Relaxed point defects in Sc3NiSi3 (C2/m)

Each is one defect in a periodic cell, named by the atoms that it adds and removes. Nearby atoms may have rearranged, and its site needn't be the most stable one. Unless it was free, the lattice is the bulk crystal's, which may come from another functional.

One Sc vacancy (Ni10Sc29Si30), relaxed in r2SCAN:
69
Lattice="9.7889 0 -0.0054 -4.8944 9.9373 0.0027 -5.3469 0 11.9946" pbc="T T T"
Si 4.033 0 0.894
Si -0.804 1.937 0.948
Sc 6.221 1.964 0.947
Si 4.078 3.966 0.904
Si -0.816 5.971 0.907
Sc 1.327 7.973 0.95
Si 4.091 8 0.945
Sc 1.269 0 0.995
Sc 1.334 3.972 0.961
Sc 6.228 5.966 0.959
Sc 3.491 1.991 2.715
Sc -1.362 4.009 2.715
Sc 3.533 5.928 2.713
Sc -1.403 7.946 2.718
Si 5.478 0 2.825
Si 5.571 3.95 2.838
Si 0.676 5.987 2.841
Si 0.594 1.976 2.88
Si -4.301 7.961 2.883
Sc 6.345 1.969 4.523
Sc 1.427 3.977 4.545
Sc -3.468 5.96 4.547
Sc 1.451 7.968 4.525
Sc 1.399 0 4.566
Ni 4.295 0 4.849
Ni 4.311 3.967 4.84
Ni -0.584 5.97 4.843
Ni -0.556 2.01 4.963
Ni -5.451 7.928 4.965
Si -1.537 0 5.347
Si 3.331 1.985 5.447
Si -1.575 3.989 5.446
Si 3.319 5.948 5.444
Si -1.563 7.952 5.449
Si 6.026 0 6.495
Si -3.781 3.979 6.538
Si 1.114 5.958 6.536
Si 1.152 1.992 6.569
Si -3.742 7.945 6.572
Ni 0.119 0 7.08
Ni 5.042 1.982 7.117
Ni 0.137 3.965 7.129
Ni -4.757 5.972 7.131
Ni 0.147 7.955 7.12
Sc 3.019 0 7.444
Sc -1.891 1.994 7.44
Sc 3.021 3.973 7.439
Sc -1.874 5.964 7.442
Sc -6.786 7.943 7.443
Si -1.103 0 9.121
Si 3.789 1.988 9.146
Si -1.107 3.974 9.146
Si -6.002 5.963 9.149
Si -1.105 7.949 9.149
Sc -3.97 0 9.244
Sc 0.919 1.989 9.276
Sc -3.971 3.976 9.273
Sc 0.923 5.961 9.27
Sc -3.975 7.948 9.279
Sc 3.101 0 11.004
Sc -1.797 1.984 11.023
Sc -6.692 7.953 11.026
Si 0.354 0 11.075
Si -4.543 1.984 11.1
Sc -6.674 3.966 11.062
Si 0.368 3.971 11.087
Si -4.527 5.966 11.09
Sc -1.78 5.971 11.06
Si 0.352 7.954 11.097

One Ni vacancy (Ni9Sc30Si30), relaxed in r2SCAN:
69
Lattice="9.7889 0 -0.0054 -4.8944 9.9373 0.0027 -5.3469 0 11.9946" pbc="T T T"
Si 4.085 0 0.911
Si -0.812 1.986 0.917
Sc 6.232 1.984 0.933
Si 4.081 3.985 0.903
Si -0.813 5.952 0.905
Sc 1.337 7.953 0.936
Si 4.082 7.951 0.914
Sc 1.34 0 0.96
Sc 1.336 3.975 0.955
Sc 6.23 5.963 0.952
Sc 8.413 0 2.727
Sc 3.515 2.014 2.689
Sc -1.377 3.976 2.72
Sc 3.517 5.961 2.718
Sc -1.379 7.923 2.692
Si 5.585 0 2.779
Si 5.557 3.973 2.842
Si 0.663 5.964 2.844
Si 0.651 1.984 2.852
Si -4.243 7.953 2.854
Sc 1.457 0 4.555
Sc 6.278 1.96 4.558
Sc 1.418 3.976 4.557
Sc -3.476 5.961 4.56
Sc 1.384 7.977 4.561
Ni 4.29 3.96 4.841
Ni -0.605 5.977 4.844
Ni -0.598 1.979 4.871
Ni -5.492 7.959 4.874
Si 3.336 1.946 5.44
Si -1.573 3.976 5.447
Si 3.321 5.961 5.445
Si -1.559 7.991 5.443
Si -1.598 0 5.462
Si 1.121 1.984 6.538
Si -3.784 3.98 6.543
Si 1.111 5.957 6.54
Si -3.774 7.954 6.54
Si 6.028 0 6.608
Ni 0.146 0 7.141
Ni 5.029 1.985 7.119
Ni 0.131 3.972 7.138
Ni -4.764 5.965 7.141
Ni 0.135 7.952 7.121
Sc 3.059 0 7.409
Sc 3.012 3.965 7.426
Sc -1.882 5.972 7.429
Sc -1.886 1.99 7.452
Sc -6.781 7.948 7.455
Si -1.11 0 9.147
Si 3.792 1.99 9.143
Si -1.114 3.978 9.145
Si -6.009 5.959 9.148
Si -1.103 7.947 9.146
Sc -3.968 0 9.294
Sc 0.924 1.986 9.261
Sc -3.974 3.977 9.272
Sc 0.92 5.961 9.269
Sc -3.97 7.951 9.264
Sc 3.116 0 11.035
Sc -1.784 1.991 11.048
Sc -6.679 3.972 11.044
Sc -1.785 5.965 11.041
Si 0.367 0 11.058
Si -4.528 1.993 11.088
Si 0.366 3.974 11.075
Si -4.529 5.963 11.077
Sc -6.679 7.946 11.051
Si 0.367 7.944 11.085

One Si vacancy (Ni10Sc30Si29, net moment 1.6 μB), relaxed in r2SCAN:
69
Lattice="9.7889 0 -0.0054 -4.8944 9.9373 0.0027 -5.3469 0 11.9946" pbc="T T T"
Si -0.825 1.991 0.908
Sc 6.221 1.959 0.944
Si 4.074 3.915 0.913
Si -0.82 6.023 0.916
Sc 6.231 5.966 0.948
Si 4.069 7.946 0.906
Sc 1.327 7.978 0.946
Sc 1.309 0 0.956
Sc 1.336 3.971 0.951
Sc 8.408 0 2.715
Sc 3.534 1.925 2.732
Sc -1.37 3.99 2.711
Sc 3.525 5.948 2.708
Sc -1.361 8.013 2.735
Si 5.559 0 2.844
Si 0.656 1.984 2.841
Si 5.551 3.968 2.843
Si 0.657 5.969 2.846
Si -4.239 7.953 2.844
Sc 1.422 0 4.544
Sc 6.332 1.978 4.54
Sc 1.431 3.971 4.54
Sc -3.463 5.966 4.543
Sc 1.438 7.959 4.543
Ni -0.597 1.989 4.843
Ni -5.491 7.948 4.846
Ni 4.309 0 4.89
Ni 4.307 3.967 4.855
Ni -0.587 5.97 4.858
Si 3.315 1.99 5.448
Si -1.562 3.977 5.448
Si 3.333 5.96 5.445
Si -1.545 0 5.459
Si -1.58 7.947 5.451
Si 1.102 1.987 6.541
Si -3.776 3.973 6.541
Si 1.119 5.964 6.538
Si -3.792 7.95 6.544
Si 6.026 0 6.551
Ni 0.143 0 7.133
Ni 5.027 1.983 7.115
Ni 0.145 3.977 7.142
Ni -4.749 5.96 7.144
Ni 0.133 7.954 7.118
Sc 3.014 0 7.431
Sc -1.876 1.991 7.445
Sc 3.011 3.983 7.437
Sc -1.884 5.954 7.44
Sc -6.771 7.946 7.448
Si -1.108 0 9.134
Si 3.783 1.991 9.136
Si -1.107 3.973 9.148
Si -1.111 7.946 9.138
Si -6.001 5.964 9.151
Sc -3.978 0 9.275
Sc 0.925 1.979 9.288
Sc -3.972 3.973 9.282
Sc 0.923 5.964 9.279
Sc -3.969 7.958 9.291
Sc 3.1 0 11.033
Sc -1.786 1.98 11.01
Sc -6.68 7.958 11.013
Si 0.326 0 11.088
Si -4.527 1.982 11.079
Sc -6.676 3.985 11.053
Si 0.367 3.976 11.087
Si -4.527 5.961 11.09
Sc -1.782 5.952 11.05
Si 0.367 7.955 11.076
